Relaxed structures from a DFT study of interstitial H near the interface of ZrO2/SiO2 on Si(001)

They can include metastable forms and reference structures, such as a clean host or a free molecule. Learned potentials proposed many of the starting structures, and made any amorphous part.

A periodic cell (H5O130Si122Zr33, charge -1), relaxed in r2SCAN:
290
Lattice="10.8885 0 0 0 10.8885 0 1.0815 -0.3679 38.1182" pbc="T T T"
O 2.861 2.737 0.143
O 8.323 8.118 0.204
Si 4.041 3.861 0.305
Si 9.464 9.276 0.297
Si 1.601 1.74 0.437
Si 2.004 7.051 0.409
Si 4.103 9.387 0.439
Si 7.205 6.979 0.522
Si 7.516 1.804 0.593
Si 9.188 3.583 0.627
Si 2.832 0.057 1.634
Si 0.245 8.154 1.572
Si 8.486 0.027 1.743
Si 5.679 2.787 1.674
Si 3.036 5.466 1.745
Si 8.314 5.391 1.817
Si 5.636 8.203 1.767
Si 0.11 2.77 1.874
Si 4.276 1.385 3
Si 9.786 6.799 3.026
Si 1.536 9.539 3.026
Si 1.567 4.163 3.097
Si 7.036 9.58 3.075
Si 9.791 1.302 3.219
Si 6.932 4.111 3.181
Si 4.347 6.811 3.155
Si 5.633 0.036 4.413
Si 2.934 2.745 4.405
Si 2.918 8.198 4.415
Si 8.405 8.174 4.398
Si 0.263 -0.043 4.522
Si 8.355 2.714 4.466
Si 0.22 5.495 4.468
Si 5.651 5.474 4.559
Si 1.611 1.381 5.82
Si 6.987 1.372 5.812
Si 4.257 4.089 5.83
Si 9.738 4.096 5.806
Si 7.057 6.846 5.835
Si 1.572 6.854 5.812
Si 9.739 9.505 5.824
Si 4.289 9.552 5.796
Si 8.367 0.002 7.144
Si 2.957 0.03 7.194
Si 0.218 2.734 7.168
Si 5.643 2.74 7.17
Si 2.915 5.481 7.164
Si 8.395 5.459 7.189
Si 0.209 8.167 7.195
Si 5.663 8.2 7.175
Si 9.719 1.362 8.514
Si 1.571 4.123 8.525
Si 7.006 4.096 8.53
Si 4.293 6.816 8.532
Si 1.574 9.539 8.532
Si 7.031 9.559 8.541
Si 4.321 1.391 8.561
Si 9.742 6.814 8.567
Si 5.709 0.048 9.91
Si 11.06 -0.02 9.873
Si 8.345 2.71 9.883
Si 2.973 2.807 9.879
Si 5.649 5.451 9.899
Si 11.098 5.45 9.912
Si 2.946 8.191 9.898
Si 8.368 8.183 9.914
Si 1.575 1.391 11.103
Si 9.689 4.084 11.22
Si 4.363 9.55 11.229
Si 7.006 1.412 11.341
Si 4.354 4.099 11.331
Si 1.562 6.837 11.257
Si 6.99 6.819 11.261
Si 9.708 9.531 11.314
Si 2.988 0.111 12.437
Si 11.073 2.663 12.466
Si 2.968 5.528 12.601
Si 8.367 5.474 12.59
Si 8.325 -0.011 12.697
Si 11.076 8.15 12.666
Si 5.682 8.197 12.67
Si 5.783 2.848 12.782
Si 1.556 4.058 13.724
Si 1.674 9.618 13.755
Si 9.805 1.301 13.945
Si 4.32 1.362 13.934
Si 9.684 6.767 14.043
Si 4.202 6.944 14.056
Si 7.016 9.53 14.166
Si 7.231 4.347 14.32
Si 2.645 2.523 15.079
Si 10.98 5.145 15.134
Si 0.584 0.189 15.171
Si 3.278 8.804 15.223
Si 5.092 10.431 15.242
Si 8.84 2.935 15.268
H 8.157 5.282 15.33
Si 5.781 5.882 15.389
Si 8.167 7.874 15.505
O 1.587 1.398 15.633
O 10.086 3.904 15.796
O 6.76 7.119 15.857
H 0.904 5.806 16.183
O 3.067 3.333 16.436
H 5.37 -0.043 16.65
O 8.258 2.162 16.603
O 11.207 10.262 16.585
O 2.493 8.653 16.702
O 5.072 5.465 16.809
O 8.873 8.081 16.997
Si 1.283 9.357 17.538
O 6.515 3.591 17.898
Si 2.613 3.367 17.981
O 10.047 5.914 18.015
Si 7.887 2.743 18.056
O 1.101 3.978 18.149
Si 5.322 4.654 18.161
Si 9.782 7.503 18.207
O 11.215 8.251 18.239
O 2.677 1.874 18.585
O 9.24 3.492 18.599
O 3.857 4.159 18.694
Si 10.528 4.506 18.671
O 1.959 10.234 18.729
O 7.443 1.569 19.06
O 5.94 5.564 19.36
Si 2.069 0.74 19.536
O 9.017 7.73 19.663
O 0.579 1.262 19.944
O 6.653 10.123 20.038
Si 7.539 0.584 20.313
O 10.755 4.788 20.252
O 9.129 0.263 20.5
O 2.949 0.566 20.888
Si 6.378 5.196 20.867
Si 10.403 1.028 21.108
O 7.833 4.571 21.161
Si 9.209 8.002 21.25
Zr 5.976 8.821 21.343
O 5.306 4.141 21.516
O 6.346 6.664 21.581
O 10.385 8.968 21.608
O 7.09 1.228 21.722
O 3.275 5.75 21.749
Zr 9.748 4.477 21.85
O 10.042 2.414 21.941
O 4.13 8.235 21.984
O 9.35 6.614 22.137
O 7.858 8.59 22.062
O 2.863 3.139 22.212
O 1.538 7.652 22.25
Si 3.911 4.353 22.265
O 11.061 0.283 22.399
Si 3.014 7.166 22.468
O 5.349 10.309 22.638
Zr 3.168 1.017 22.8
O 11.313 4.814 23.213
Zr 0.68 9.218 23.189
Zr 7.588 6.629 23.385
O 2.573 9.953 23.366
Zr 6.593 0.858 23.611
O 4.898 1.958 23.676
O 1.628 1.799 23.826
O 3.871 4.572 23.924
O 6.474 5.009 23.934
Zr 10.442 1.535 24.034
O 8.869 4.872 24.013
O 8.424 1.997 24.093
O 3.339 7.182 24.137
O 5.889 7.615 24.136
Zr 1.863 3.819 24.231
Zr 4.437 9.194 24.215
Zr 10.43 6.022 24.82
O 11.465 7.834 24.778
O 10.64 10.603 24.836
O 8.723 7.458 24.865
O 6.253 10.139 24.964
Zr 7.536 3.622 25.141
Zr 5.035 5.933 25.095
O 3.736 0.302 25.183
O 10.995 3.082 25.339
O 6.596 1.674 25.644
O 1.383 5.464 25.568
Zr 4.545 2.204 25.824
O 2.72 3.022 25.999
O 5.603 4.011 26.064
Zr 2.14 7.303 26.134
O 3.729 8.741 26.137
O 6.704 6.273 26.452
O 3.762 6.012 26.645
O 8.599 9.769 26.623
O 9.783 6 26.707
Zr 6.801 -0.226 26.859
Zr 8.3 7.591 26.878
Zr 10.521 10.408 26.911
O 1.482 0.782 27
O 1.297 9.124 27.007
Zr 3.047 10.456 27.025
O 8.01 3.747 27.052
O 9.934 1.46 27.152
Zr 0.945 2.733 27.245
O 4.729 0.88 27.473
O 6.478 8.833 27.697
Zr 6.508 4.906 28.029
O 9.988 7.966 28.127
O 1.872 6.848 28.195
O 7.285 1.123 28.326
O 10.407 3.93 28.333
O 2.26 3.752 28.456
Zr 8.91 2.482 28.557
O 4.911 3.661 28.606
Zr 3.364 5.463 28.647
O 8.035 6.188 28.688
Zr 9.974 5.882 28.887
O 5.215 6.389 29.003
O 2.829 9.652 29.01
O 10.624 10.343 29.032
Zr 0.853 8.525 29.135
Zr 5.613 1.861 29.367
O 0.873 1.882 29.531
O 7.308 3.458 29.569
Zr 5.781 8.331 29.552
O 5.416 10.503 29.844
O 3.715 1.499 30.037
O 11.048 6.98 30.282
Zr 2.336 2.961 30.373
O 9.243 1.855 30.469
O 2.859 5.113 30.537
O 7.399 8.217 30.558
Zr 3.59 10.352 30.695
Zr 10.889 0.488 30.773
O 9.56 4.653 30.922
O 4.437 8.481 31.093
O 0.983 9.386 31.055
O 5.849 2.493 31.429
Zr 7.926 3.248 31.589
O 1.951 0.893 31.796
O 1.053 3.683 31.875
Si 7.708 8.417 32.132
O 3.525 3.393 32.241
Si 10.58 4.514 32.157
O 7.071 4.953 32.256
Zr 11.175 7.91 32.344
O 9.174 7.873 32.404
O 9.872 0.064 32.479
O 2.421 7.225 32.456
O 7.442 9.962 32.511
Si 4.839 2.602 32.706
Zr 2.527 5.188 32.667
O 7.818 1.71 32.834
O 11.228 5.84 32.802
O 3.185 9.853 32.902
O 6.515 7.596 32.958
Si 8.401 0.242 33.129
O 4.26 1.125 33.085
Si 2.742 0.497 33.184
O 4.739 5.946 33.176
Zr 4.078 7.979 33.188
O 9.761 3.617 33.274
Si 6.386 5.945 33.298
O 5.448 3.317 34.04
O 11.197 8.74 34.149
O 1.918 0.797 34.504
O 2.416 5.215 34.629
O 7.2 5.833 34.704
O 8.257 0.067 34.75
Si 9.984 3.451 34.933
O 3.402 7.62 35.035
O 11.51 2.896 35.269
O 8.788 2.516 35.448
O 9.251 7.478 35.438
O 3.486 2.552 35.514
O 9.643 4.924 35.495
Si 1.956 1.966 35.641
Si 5.115 2.804 35.573
Si 10.743 8.154 35.58
O 6.199 1.574 35.717
Si 8.488 6.067 35.682
Si 2.423 6.46 35.664
Si 7.813 1.249 35.764
O 11.806 6.99 35.939
O 5.443 3.813 36.811
O 10.801 9.239 36.813
O 1.87 1.271 37.1
O 2.853 5.886 37.118
O 7.859 6.005 37.175
O 8.163 0.789 37.259
H 5.83 9.586 37.34
H 10.748 3.63 37.411
O 4.104 7.881 38.073

A periodic cell (H5O130Si122Zr33, net moment 1 μB), relaxed in r2SCAN:
290
Lattice="10.8885 0 0 0 10.8885 0 1.0815 -0.3679 38.1182" pbc="T T T"
O 2.85 2.747 0.158
O 8.311 8.131 0.22
Si 4.031 3.871 0.303
Si 9.455 9.286 0.296
Si 1.589 1.749 0.433
Si 1.995 7.057 0.406
Si 4.094 9.396 0.436
Si 7.196 6.988 0.52
Si 7.508 1.814 0.59
Si 9.178 3.594 0.626
Si 2.82 0.066 1.63
Si 0.235 8.161 1.569
Si 8.476 0.037 1.741
Si 5.668 2.795 1.67
Si 3.026 5.474 1.745
Si 8.303 5.4 1.817
Si 5.626 8.21 1.764
Si 0.098 2.778 1.873
Si 4.264 1.392 2.994
Si 9.777 6.809 3.023
Si 1.524 9.548 3.019
Si 1.555 4.171 3.093
Si 7.025 9.588 3.071
Si 9.778 1.312 3.217
Si 6.917 4.12 3.175
Si 4.336 6.82 3.151
Si 5.619 0.042 4.405
Si 2.921 2.751 4.399
Si 2.904 8.205 4.407
Si 8.395 8.181 4.394
Si 0.25 -0.038 4.516
Si 8.338 2.724 4.455
Si 0.207 5.503 4.463
Si 5.637 5.482 4.556
Si 1.597 1.386 5.813
Si 6.973 1.381 5.8
Si 4.243 4.096 5.825
Si 9.718 4.106 5.793
Si 1.56 6.862 5.805
Si 7.047 6.851 5.83
Si 9.728 9.512 5.82
Si 4.275 9.558 5.786
Si 8.353 0.016 7.132
Si 11.081 2.74 7.148
Si 2.941 0.03 7.186
Si 5.63 2.745 7.161
Si 2.899 5.487 7.158
Si 8.384 5.465 7.188
Si 5.65 8.207 7.162
Si 11.086 8.172 7.191
Si 4.304 1.396 8.545
Si 9.706 1.37 8.505
Si 1.529 4.134 8.5
Si 6.99 4.097 8.523
Si 4.283 6.824 8.519
Si 1.561 9.541 8.531
Si 7.017 9.571 8.521
Si 9.732 6.824 8.566
Si 2.922 2.803 9.831
Si 5.684 0.042 9.89
Si 11.044 -0.013 9.864
Si 8.339 2.719 9.88
Si 5.641 5.462 9.883
Si 11.083 5.456 9.914
Si 2.94 8.191 9.89
Si 8.354 8.203 9.896
Si 1.557 1.392 11.092
Si 9.68 4.085 11.232
Si 6.982 6.836 11.242
Si 4.354 9.549 11.224
Si 7.019 1.371 11.316
Si 4.277 4.126 11.262
Si 1.568 6.83 11.254
Si 9.695 9.545 11.309
Si 2.962 0.095 12.418
Si 11.077 2.671 12.46
Si 5.594 2.725 12.62
Si 2.965 5.537 12.633
Si 8.342 5.493 12.58
Si 11.093 8.17 12.628
Si 8.31 -0.033 12.735
Si 5.677 8.196 12.66
Si 1.547 4.049 13.743
Si 6.706 4.368 13.829
Si 1.687 9.599 13.766
Si 9.879 1.241 13.923
Si 4.268 1.309 13.959
Si 9.727 6.792 13.996
Si 4.221 6.975 14.077
Si 7 9.483 14.199
H 7.741 3.346 14.749
Si 2.632 2.52 15.101
Si 10.974 5.174 15.129
Si 0.616 0.152 15.19
Si 3.277 8.805 15.252
Si 5.097 10.416 15.278
Si 9.022 2.74 15.412
Si 5.777 5.855 15.356
Si 8.236 7.844 15.508
O 1.57 1.399 15.651
O 9.943 4.032 15.794
O 7.037 6.783 15.822
H 0.884 5.826 16.19
O 3.069 3.332 16.44
O 11.219 10.245 16.6
H 5.377 -0.019 16.672
O 8.423 2.037 16.745
O 2.501 8.65 16.724
O 5.089 5.426 16.767
O 8.917 8.091 16.992
Si 1.3 9.36 17.577
O 6.617 3.609 17.77
Si 2.648 3.367 18.002
O 10.076 5.926 18.032
Si 7.949 2.75 18.129
Si 5.394 4.625 18.128
O 1.143 4.01 18.163
Si 9.8 7.513 18.236
O 11.234 8.257 18.271
O 2.69 1.875 18.593
O 9.296 3.515 18.642
O 3.938 4.121 18.671
Si 10.58 4.541 18.729
O 1.981 10.25 18.744
O 7.393 1.666 19.165
O 6.016 5.523 19.323
Si 2.092 0.751 19.571
O 9.011 7.748 19.663
O 0.603 1.277 19.965
O 6.653 10.154 20.053
O 10.81 4.833 20.293
Si 7.546 0.602 20.359
O 9.146 0.297 20.456
O 2.977 0.575 20.91
Si 6.407 5.211 20.862
Si 10.407 1.047 21.116
O 7.858 4.581 21.16
Si 9.217 8.025 21.256
Zr 5.98 8.854 21.378
O 5.321 4.172 21.506
O 6.37 6.691 21.544
O 10.407 8.983 21.582
O 3.284 5.766 21.745
O 7.141 1.208 21.788
O 10.047 2.435 21.938
Zr 9.763 4.495 21.882
O 4.132 8.252 21.96
O 9.357 6.634 22.134
O 7.875 8.619 22.071
O 2.894 3.148 22.219
O 1.544 7.667 22.25
Si 3.928 4.375 22.269
O 11.032 0.291 22.412
Si 3.023 7.185 22.464
O 5.333 10.344 22.667
Zr 3.202 1.033 22.834
O 11.331 4.832 23.224
Zr 0.684 9.229 23.192
Zr 7.602 6.657 23.387
O 2.572 9.967 23.374
Zr 6.604 0.863 23.67
O 4.924 1.988 23.71
O 1.634 1.811 23.819
O 3.882 4.602 23.924
O 6.489 5.039 23.928
O 8.884 4.887 24.006
Zr 10.449 1.545 24.053
O 8.436 2.018 24.118
O 3.35 7.208 24.134
O 5.895 7.643 24.109
Zr 1.88 3.831 24.24
Zr 4.431 9.214 24.235
Zr 10.441 6.034 24.836
O 11.473 7.844 24.78
O 10.649 10.613 24.847
O 8.732 7.47 24.87
O 6.255 10.143 24.995
Zr 7.544 3.643 25.145
Zr 5.047 5.957 25.092
O 3.741 0.322 25.185
O 11.009 3.099 25.344
O 1.396 5.477 25.579
O 6.612 1.683 25.681
Zr 4.561 2.223 25.862
O 2.731 3.035 26.003
O 5.614 4.032 26.051
Zr 2.147 7.316 26.142
O 3.736 8.756 26.15
O 6.711 6.288 26.448
O 3.774 6.028 26.644
O 8.604 9.78 26.636
O 9.789 6.01 26.716
Zr 6.802 -0.223 26.894
Zr 8.306 7.604 26.889
Zr 10.524 10.422 26.923
O 1.487 0.797 27.004
O 1.3 9.135 27.013
Zr 3.046 10.469 27.037
O 8.018 3.762 27.055
O 9.939 1.477 27.156
Zr 0.948 2.748 27.254
O 4.736 0.875 27.487
O 6.492 8.827 27.712
Zr 6.512 4.917 28.027
O 9.993 7.973 28.138
O 1.883 6.861 28.201
O 7.296 1.129 28.349
O 10.413 3.944 28.342
O 2.269 3.758 28.461
Zr 8.916 2.496 28.567
O 4.921 3.648 28.575
Zr 3.365 5.471 28.648
O 8.035 6.202 28.689
Zr 9.973 5.892 28.901
O 5.219 6.385 29.009
O 2.826 9.668 29.017
O 10.627 10.355 29.038
Zr 0.856 8.536 29.143
Zr 5.621 1.871 29.379
O 0.875 1.892 29.533
O 7.31 3.473 29.574
Zr 5.787 8.327 29.565
O 5.423 10.502 29.847
O 3.723 1.509 30.045
O 11.054 6.989 30.291
Zr 2.338 2.967 30.38
O 9.249 1.873 30.478
O 2.871 5.118 30.539
O 7.403 8.215 30.571
Zr 3.599 10.36 30.7
Zr 10.891 0.499 30.781
O 9.558 4.671 30.926
O 4.437 8.484 31.098
O 0.98 9.397 31.062
O 5.849 2.51 31.435
Zr 7.926 3.262 31.595
O 1.953 0.906 31.8
O 1.052 3.698 31.874
Si 7.708 8.425 32.145
Si 10.579 4.529 32.16
O 3.52 3.401 32.251
O 7.071 4.966 32.262
Zr 11.174 7.921 32.35
O 9.174 7.882 32.421
O 9.872 0.075 32.484
O 2.42 7.236 32.462
O 7.441 9.972 32.514
Si 4.838 2.613 32.711
Zr 2.526 5.2 32.668
O 7.815 1.722 32.84
O 11.227 5.851 32.811
O 3.188 9.863 32.905
O 6.512 7.607 32.971
Si 8.399 0.253 33.13
O 4.263 1.136 33.093
Si 2.745 0.508 33.186
O 4.736 5.955 33.181
Zr 4.078 7.989 33.194
O 9.759 3.628 33.276
Si 6.382 5.956 33.303
O 5.446 3.33 34.046
O 11.2 8.749 34.157
O 1.917 0.807 34.506
O 2.411 5.222 34.632
O 7.197 5.84 34.71
O 8.253 0.076 34.753
Si 9.981 3.462 34.932
O 3.4 7.628 35.043
O 11.505 2.906 35.274
O 9.249 7.487 35.449
O 8.787 2.526 35.455
O 3.483 2.561 35.525
O 9.641 4.932 35.501
Si 1.952 1.977 35.639
Si 5.111 2.815 35.574
Si 10.742 8.162 35.583
O 6.196 1.587 35.725
Si 8.486 6.075 35.682
Si 2.419 6.467 35.664
Si 7.809 1.26 35.762
O 11.805 7 35.953
O 5.435 3.823 36.817
O 10.794 9.248 36.818
O 1.861 1.282 37.102
O 2.849 5.889 37.121
O 7.855 6.012 37.178
O 8.156 0.797 37.26
H 5.823 9.596 37.34
H 10.746 3.646 37.415
O 4.094 7.89 38.08

A periodic cell (H5O130Si122Zr33, charge -1), relaxed in r2SCAN:
290
Lattice="10.8885 0 0 0 10.8885 0 1.0815 -0.3679 38.1182" pbc="T T T"
O 2.85 2.747 0.154
O 8.312 8.129 0.217
Si 4.03 3.87 0.312
Si 9.455 9.286 0.304
Si 1.591 1.748 0.442
Si 1.995 7.057 0.416
Si 4.094 9.396 0.45
Si 7.196 6.989 0.529
Si 7.506 1.813 0.602
Si 9.176 3.592 0.639
Si 2.82 0.066 1.642
Si 0.235 8.161 1.579
Si 5.666 2.795 1.681
Si 8.476 0.035 1.751
Si 8.302 5.401 1.828
Si 3.025 5.473 1.754
Si 5.627 8.209 1.776
Si 0.099 2.776 1.881
Si 4.263 1.393 3.008
Si 9.776 6.809 3.035
Si 1.523 9.548 3.032
Si 1.555 4.169 3.105
Si 7.026 9.587 3.083
Si 9.779 1.31 3.227
Si 6.915 4.122 3.186
Si 4.335 6.818 3.162
Si 5.62 0.042 4.415
Si 2.921 2.751 4.412
Si 2.904 8.205 4.417
Si 8.395 8.18 4.407
Si 0.25 -0.037 4.527
Si 8.337 2.724 4.462
Si 0.207 5.503 4.473
Si 5.636 5.482 4.567
Si 1.597 1.384 5.828
Si 6.975 1.379 5.809
Si 4.245 4.096 5.839
Si 9.719 4.105 5.803
Si 7.047 6.848 5.845
Si 1.56 6.861 5.816
Si 9.731 9.512 5.834
Si 4.275 9.558 5.798
Si 8.355 0.017 7.141
Si 2.943 0.029 7.198
Si 5.632 2.743 7.17
Si 11.08 2.74 7.157
Si 2.899 5.486 7.167
Si 8.385 5.463 7.198
Si 5.651 8.207 7.173
Si 11.089 8.17 7.202
Si 9.708 1.37 8.515
Si 1.525 4.136 8.508
Si 6.992 4.096 8.533
Si 4.284 6.823 8.528
Si 1.563 9.54 8.542
Si 7.017 9.575 8.53
Si 4.309 1.393 8.555
Si 9.736 6.82 8.575
Si 2.926 2.806 9.832
Si 5.687 0.042 9.895
Si 11.046 -0.012 9.866
Si 8.343 2.718 9.887
Si 5.642 5.461 9.882
Si 11.083 5.455 9.919
Si 2.944 8.191 9.898
Si 8.354 8.201 9.899
Si 1.562 1.391 11.091
Si 9.684 4.085 11.241
Si 6.982 6.829 11.241
Si 4.361 9.548 11.231
Si 7.023 1.365 11.323
Si 4.286 4.127 11.265
Si 1.57 6.826 11.259
Si 9.7 9.545 11.31
Si 2.968 0.095 12.408
Si 11.082 2.667 12.449
Si 5.595 2.725 12.613
Si 2.974 5.535 12.629
Si 8.339 5.494 12.568
Si 11.095 8.169 12.623
Si 8.316 -0.037 12.73
Si 5.681 8.19 12.652
Si 1.552 4.046 13.734
Si 6.7 4.375 13.819
Si 1.692 9.602 13.756
Si 9.894 1.23 13.912
Si 4.271 1.307 13.951
Si 9.725 6.787 13.987
Si 4.229 6.973 14.071
Si 7.003 9.478 14.191
H 7.77 3.353 14.683
Si 2.636 2.518 15.088
Si 10.975 5.173 15.11
Si 0.626 0.152 15.18
Si 3.284 8.808 15.235
Si 5.783 5.856 15.349
Si 5.101 10.415 15.263
Si 9.036 2.744 15.379
Si 8.238 7.84 15.496
O 1.577 1.398 15.651
O 9.949 4.034 15.792
O 7.04 6.782 15.831
H 0.882 5.828 16.174
O 3.074 3.328 16.435
O 11.224 10.246 16.594
H 5.386 -0.021 16.657
O 8.398 2.058 16.707
O 2.508 8.649 16.714
O 5.091 5.425 16.762
O 8.921 8.094 16.985
Si 1.307 9.358 17.563
O 6.602 3.602 17.792
Si 2.645 3.364 17.99
O 10.076 5.925 18.029
Si 7.944 2.745 18.105
Si 5.383 4.627 18.125
O 1.139 4.002 18.155
Si 9.805 7.514 18.224
O 11.241 8.255 18.263
O 2.691 1.875 18.593
O 9.292 3.507 18.626
O 3.926 4.128 18.669
Si 10.575 4.534 18.713
O 1.986 10.246 18.738
O 7.414 1.637 19.133
O 6.002 5.527 19.324
Si 2.095 0.746 19.564
O 9.019 7.746 19.657
O 0.603 1.268 19.961
O 6.659 10.142 20.042
Si 7.551 0.592 20.343
O 10.801 4.818 20.282
O 9.148 0.283 20.46
O 2.975 0.574 20.907
Si 6.402 5.203 20.858
Si 10.409 1.039 21.113
O 7.853 4.572 21.155
Si 9.217 8.017 21.25
Zr 5.98 8.844 21.365
O 5.318 4.163 21.507
O 6.366 6.679 21.549
O 10.405 8.975 21.587
O 7.138 1.21 21.766
O 3.284 5.758 21.753
O 10.048 2.428 21.935
Zr 9.761 4.488 21.874
O 4.131 8.244 21.958
O 9.355 6.625 22.129
O 7.873 8.608 22.063
O 2.889 3.146 22.22
Si 3.928 4.366 22.273
O 1.543 7.659 22.251
O 11.035 0.286 22.411
Si 3.023 7.179 22.466
O 5.352 10.325 22.652
Zr 3.199 1.03 22.834
O 11.326 4.827 23.221
Zr 0.685 9.225 23.191
Zr 7.597 6.649 23.385
O 2.574 9.961 23.367
Zr 6.612 0.858 23.652
O 4.936 1.982 23.685
O 1.628 1.809 23.821
O 3.885 4.589 23.931
O 6.484 5.031 23.933
Zr 10.448 1.543 24.049
O 8.879 4.884 24.007
O 8.436 2.014 24.109
O 3.348 7.202 24.135
O 5.895 7.635 24.112
Zr 1.877 3.827 24.24
Zr 4.433 9.213 24.231
Zr 10.438 6.031 24.832
O 11.47 7.843 24.779
O 10.648 10.612 24.847
O 8.728 7.469 24.865
O 6.25 10.143 24.99
Zr 7.537 3.636 25.145
Zr 5.045 5.954 25.097
O 3.738 0.324 25.168
O 11.002 3.099 25.343
O 1.392 5.479 25.576
O 6.609 1.684 25.668
Zr 4.548 2.219 25.83
O 2.718 3.041 26.011
O 5.61 4.033 26.067
Zr 2.144 7.318 26.143
O 3.736 8.755 26.148
O 6.706 6.295 26.451
O 3.769 6.03 26.648
O 8.598 9.785 26.633
O 9.788 6.016 26.714
Zr 6.786 -0.216 26.889
Zr 8.303 7.612 26.884
Zr 10.518 10.422 26.921
O 1.481 0.8 27.008
O 1.297 9.139 27.012
Zr 3.049 10.478 27.028
O 8.016 3.766 27.054
O 9.937 1.478 27.157
Zr 0.946 2.75 27.252
O 4.747 0.88 27.48
O 6.493 8.832 27.714
Zr 6.509 4.921 28.027
O 9.991 7.982 28.133
O 1.876 6.863 28.201
O 7.296 1.135 28.346
O 10.409 3.949 28.342
O 2.26 3.767 28.465
Zr 8.912 2.499 28.563
O 4.909 3.681 28.609
Zr 3.368 5.475 28.652
O 8.035 6.206 28.689
Zr 9.973 5.899 28.893
O 5.218 6.4 29.01
O 2.824 9.671 29.014
O 10.624 10.359 29.041
Zr 0.855 8.541 29.14
Zr 5.615 1.878 29.365
O 0.874 1.897 29.538
O 7.308 3.477 29.572
Zr 5.787 8.337 29.564
O 5.42 10.509 29.848
O 3.719 1.513 30.038
O 11.048 6.997 30.29
Zr 2.338 2.974 30.379
O 9.246 1.876 30.477
O 2.862 5.129 30.544
O 7.403 8.223 30.573
Zr 3.594 10.365 30.696
Zr 10.889 0.504 30.78
O 9.557 4.67 30.93
O 4.435 8.491 31.1
O 0.982 9.401 31.063
O 5.849 2.511 31.433
Zr 7.924 3.264 31.591
O 1.954 0.908 31.8
O 1.053 3.699 31.879
Si 7.708 8.43 32.146
O 3.523 3.407 32.249
Si 10.579 4.529 32.163
O 7.071 4.969 32.264
Zr 11.174 7.925 32.35
O 9.174 7.887 32.423
O 9.871 0.08 32.486
O 2.419 7.24 32.465
O 7.441 9.977 32.52
Si 4.84 2.618 32.71
Zr 2.525 5.203 32.67
O 7.815 1.726 32.84
O 11.227 5.854 32.809
O 3.188 9.868 32.908
O 6.513 7.611 32.972
Si 8.4 0.259 33.134
O 4.263 1.141 33.093
Si 2.745 0.512 33.187
O 4.737 5.96 33.182
Zr 4.077 7.993 33.194
O 9.762 3.631 33.282
Si 6.384 5.959 33.305
O 5.445 3.333 34.047
O 11.197 8.753 34.158
O 1.917 0.812 34.506
O 2.414 5.228 34.634
O 7.197 5.844 34.712
O 8.255 0.083 34.756
Si 9.982 3.465 34.939
O 3.401 7.632 35.044
O 11.507 2.909 35.279
O 9.248 7.49 35.449
O 8.786 2.53 35.458
O 3.483 2.564 35.524
O 9.641 4.936 35.504
Si 1.953 1.978 35.646
Si 5.111 2.818 35.578
Si 10.741 8.165 35.587
O 6.196 1.589 35.724
Si 8.485 6.079 35.689
Si 2.421 6.472 35.669
Si 7.809 1.264 35.769
O 11.805 7.003 35.95
O 5.435 3.823 36.821
O 10.795 9.248 36.822
O 1.864 1.281 37.104
O 2.849 5.895 37.125
O 7.854 6.015 37.182
O 8.155 0.801 37.266
H 10.736 3.64 37.423
H 5.821 9.594 37.351
O 4.095 7.89 38.086
